Relaxed surfaces of N2Ca3 (R-3c)

Miller indices refer to the conventional cell with roughly a = 6.2 Å, c = 16.5 Å. A slab's termination, or an adsorbate's site, needn't be the most stable one. Unless it was free, the lattice is the bulk crystal's, which may come from another functional.

A (0001) slab (18 Ca and 12 N atoms), relaxed in r2SCAN:
30
Lattice="6.1619 0 0 -3.081 5.3364 0 0 0 30.8478" pbc="T T F"
Ca 4.057 0.063 8.597
Ca 1.107 1.791 8.597
Ca 4.078 3.482 8.597
N 0 0 9.41
N 0 3.558 9.506
N 3.081 1.779 9.922
Ca -0.83 1.8 11.144
Ca 1.937 3.718 11.144
Ca -1.107 5.155 11.144
N 0 0 12.517
N 0 3.558 12.871
Ca 0.904 1.624 14.032
Ca -2.127 3.741 14.032
Ca 1.223 5.308 14.032
N 3.081 1.779 15.043
N 0 0 15.805
Ca 2.177 0.155 16.815
Ca 4.939 1.807 16.815
Ca 2.127 3.374 16.815
N 0 3.558 17.977
N 3.081 1.779 18.33
Ca 1.107 1.96 19.703
Ca -1.937 3.397 19.703
Ca 0.83 5.315 19.703
N 0 0 20.925
N 0 3.558 21.342
N 3.081 1.779 21.438
Ca -0.976 1.716 22.251
Ca 2.083 3.633 22.251
Ca -1.107 5.324 22.251

A (01-12) slab (18 Ca and 12 N atoms), relaxed in r2SCAN:
30
Lattice="6.1619 0 0 0 6.5523 0 0 0 26.6635" pbc="T T F"
Ca 2.138 0.966 7.593
Ca 0.943 4.242 7.593
N 0.141 2.023 8.049
N 2.94 5.299 8.049
Ca 4.924 0.168 8.752
Ca 4.319 3.444 8.752
N 3.113 1.602 9.725
N 6.13 4.878 9.725
Ca 0.94 2.589 10.215
Ca 2.141 5.865 10.215
Ca 4.023 1.423 11.968
Ca 5.22 4.699 11.968
N 0 2.404 12.42
N 3.081 5.68 12.42
Ca 1.246 0.568 13.332
Ca 1.835 3.844 13.332
N 3.081 2.008 14.244
N 0 5.285 14.244
Ca 5.22 2.989 14.695
Ca 4.023 6.266 14.695
Ca 2.141 1.823 16.448
Ca 0.94 5.1 16.448
N 6.13 2.811 16.939
N 3.113 6.087 16.939
Ca 4.924 0.969 17.912
Ca 4.319 4.245 17.912
N 2.94 2.389 18.615
N 0.141 5.666 18.615
Ca 2.138 0.17 19.07
Ca 0.943 3.446 19.07

A (10-14) slab (48 Ca and 32 N atoms), relaxed in r2SCAN:
80
Lattice="8.9946 0 0 0 12.3239 0 0 0 28.0781" pbc="T T F"
Ca 3.07 1.786 7.664
Ca 7.567 4.376 7.664
Ca 8.593 0.724 8.49
Ca 4.096 5.438 8.49
Ca 8.98 7.271 8.495
Ca 4.482 11.215 8.495
N 2.058 0.148 8.814
N 6.555 6.014 8.814
N 6.368 0.058 9.144
N 1.871 6.104 9.144
N 8.263 2.96 9.229
N 3.765 3.202 9.229
N 8.495 9.13 9.635
N 3.998 9.356 9.635
Ca 5.95 2.245 9.709
Ca 1.452 3.917 9.709
Ca 6.124 8.312 9.661
Ca 1.626 10.173 9.661
Ca 2.83 1.211 10.817
Ca 7.328 4.951 10.817
Ca 2.817 7.502 10.777
Ca 7.315 10.984 10.777
Ca 8.507 2.089 11.681
Ca 4.01 4.073 11.681
Ca 8.628 8.317 11.829
Ca 4.131 10.169 11.829
N 1.707 3.07 12.014
N 6.204 3.092 12.014
N 1.822 9.241 12.221
N 6.319 9.245 12.221
N 3.541 0.034 12.73
N 8.038 6.128 12.73
N 3.607 6.167 12.667
N 8.104 12.318 12.667
Ca 5.751 0.895 12.991
Ca 1.254 5.267 12.991
Ca 5.781 7.1 13.078
Ca 1.284 11.386 13.078
Ca 2.453 1.848 14.003
Ca 6.951 4.314 14.003
Ca 2.596 8.01 14.075
Ca 7.093 10.476 14.075
Ca 8.263 0.938 15
Ca 3.765 5.224 15
Ca 8.293 7.057 15.087
Ca 3.795 11.429 15.087
N 1.508 6.196 15.348
N 6.006 12.29 15.348
N 1.443 0.005 15.411
N 5.94 6.157 15.411
N 3.227 3.079 15.857
N 7.725 3.083 15.857
N 3.343 9.232 16.064
N 7.84 9.254 16.064
Ca 5.415 2.155 16.249
Ca 0.918 4.007 16.249
Ca 5.537 8.25 16.397
Ca 1.04 10.235 16.397
Ca 2.232 1.34 17.301
Ca 6.729 4.822 17.301
Ca 2.219 7.373 17.261
Ca 6.716 11.113 17.261
Ca 7.92 2.15 18.417
N 5.549 2.968 18.443
N 1.052 3.194 18.443
Ca 3.423 4.011 18.417
Ca 8.094 8.407 18.369
Ca 3.597 10.078 18.369
N 5.781 9.122 18.849
N 1.284 9.364 18.849
N 7.676 6.22 18.934
N 3.178 12.266 18.934
N 2.991 6.31 19.264
N 7.488 12.176 19.264
Ca 5.064 1.109 19.583
Ca 0.567 5.053 19.583
Ca 5.45 6.885 19.589
Ca 0.953 11.6 19.589
Ca 1.979 7.948 20.414
Ca 6.477 10.538 20.414

A (11-20) slab (24 Ca and 16 N atoms), relaxed in r2SCAN:
40
Lattice="6.5523 0 0 0.7576 8.9626 0 0 0 26.7385" pbc="T T F"
Ca 3.844 6.722 7.638
Ca 0.99 0.885 7.967
Ca 5.941 3.596 7.967
N 5.434 1.345 8.846
N 1.497 3.136 8.846
N 5.494 5.746 8.792
N 2.194 7.698 8.792
Ca 1.431 5.429 9.571
Ca 6.258 8.015 9.571
Ca 3.466 2.241 9.909
Ca 0.189 2.241 10.685
Ca 4.68 5.382 10.963
Ca 3.008 8.062 10.963
N 2.371 5.799 11.795
N 5.318 7.645 11.795
N 2.055 1.302 11.855
N 4.877 3.18 11.855
Ca 4.357 0.907 12.717
Ca 2.575 3.575 12.717
Ca 0.568 6.722 13.035
Ca 3.844 6.722 13.703
Ca 1.08 0.907 14.022
Ca 5.851 3.575 14.022
N 5.331 1.302 14.883
N 1.6 3.18 14.883
N 5.647 5.799 14.943
N 2.042 7.645 14.943
Ca 1.404 5.382 15.776
Ca 6.285 8.062 15.776
Ca 3.466 2.241 16.054
Ca 0.189 2.241 16.83
Ca 4.707 5.429 17.167
Ca 2.981 8.015 17.167
N 2.158 1.345 17.892
N 4.773 3.136 17.892
N 2.218 5.746 17.947
N 5.471 7.698 17.947
Ca 4.266 0.885 18.771
Ca 2.665 3.596 18.771
Ca 0.568 6.722 19.1
